Relaxed structures: Fm-3m Na2O(110) on Fd-3m Si(110)

1 cell of Na2O(110) on 1 of Si(110), with [1-10] along [1-10]; the film is strained by −0.5% and −0.5% in the plane and +0.4% along its normal. The learned potential PET-MAD placed the film on the substrate, for up to three pairs of terminations. DFT then relaxed up to 6 Å on each side of the interface, with the rest of the substrate held and the rest of the film rigid, and the same atoms of each slab alone.

The interface (2 H, 20 Na, 10 O and 24 Si atoms), relaxed in r2SCAN+rVV10:
56
Lattice="3.8403 0 0 0 5.431 0 0 0 56" pbc="T T F"
H 0.008 2.223 7.128
H 1.932 4.58 7.128
Si 1.927 0.02 8.343
Si 0.008 1.355 8.344
Si 0.006 2.723 10.244
Si 1.927 4.077 10.242
Si 1.922 0.004 12.158
Si 0.004 1.359 12.156
Si 0 2.716 14.071
Si 1.92 4.073 14.071
Si 1.92 0 15.991
Si 0 1.358 15.991
Si 0 2.716 17.911
Si 1.92 4.073 17.911
Si 1.92 0 19.831
Si 0 1.358 19.831
Si 0 2.716 21.751
Si 1.92 4.073 21.751
Si 1.92 0 23.672
Si 0 1.358 23.672
Si 1.919 4.06 25.55
Si 3.839 2.707 25.638
Si 1.918 0.033 27.4
Si 3.838 1.367 27.616
Si 1.916 4.109 29.244
Si 3.836 2.843 29.522
Na 1.916 1.008 30.634
O 3.836 2.247 31.145
Na 1.915 3.594 31.829
Na 3.835 0.958 33.15
O 1.914 5.026 33.577
Na 3.835 3.837 33.73
Na 1.914 1.01 35.377
O 3.834 2.373 35.436
Na 1.914 3.711 35.543
Na 3.834 1.019 37.408
Na 3.834 3.735 37.408
O 1.914 5.092 37.408
Na 1.914 1.019 39.347
O 3.834 2.377 39.347
Na 1.914 3.735 39.347
Na 3.834 1.019 41.286
Na 3.834 3.735 41.286
O 1.914 5.092 41.286
Na 1.914 1.019 43.226
O 3.834 2.377 43.226
Na 1.914 3.735 43.226
O 1.915 5.092 45.136
Na 3.835 1.018 45.152
Na 3.834 3.735 45.153
Na 1.914 1.018 47.071
Na 1.913 3.734 47.07
O 3.833 2.377 47.155
O 1.915 5.092 48.899
Na 3.836 0.921 49.053
Na 3.837 3.831 49.052

The strained slab of Fm-3m Na2O(110) alone (20 Na and 10 O atoms), relaxed in r2SCAN+rVV10:
30
Lattice="3.8403 0 0 0 5.431 0 0 0 30.72" pbc="T T F"
Na 1.912 1.189 6.607
Na 1.912 3.71 6.607
O 3.833 2.45 6.759
O 1.912 5.166 8.511
Na 3.832 1.089 8.581
Na 3.832 3.812 8.581
Na 1.911 1.093 10.504
O 3.831 2.45 10.53
Na 1.912 3.808 10.504
Na 3.832 1.093 12.451
Na 3.832 3.808 12.451
O 1.911 5.166 12.451
Na 1.911 1.093 14.39
O 3.832 2.451 14.39
Na 1.911 3.808 14.39
Na 3.832 1.093 16.33
Na 3.832 3.808 16.33
O 1.911 5.166 16.33
Na 1.911 1.093 18.269
O 3.832 2.451 18.269
Na 1.911 3.808 18.269
Na 3.833 1.092 20.195
Na 3.831 3.809 20.196
O 1.912 5.166 20.179
Na 1.912 1.092 22.114
Na 1.91 3.808 22.113
O 3.831 2.451 22.198
O 1.913 5.166 23.942
Na 3.833 0.995 24.096
Na 3.835 3.905 24.095
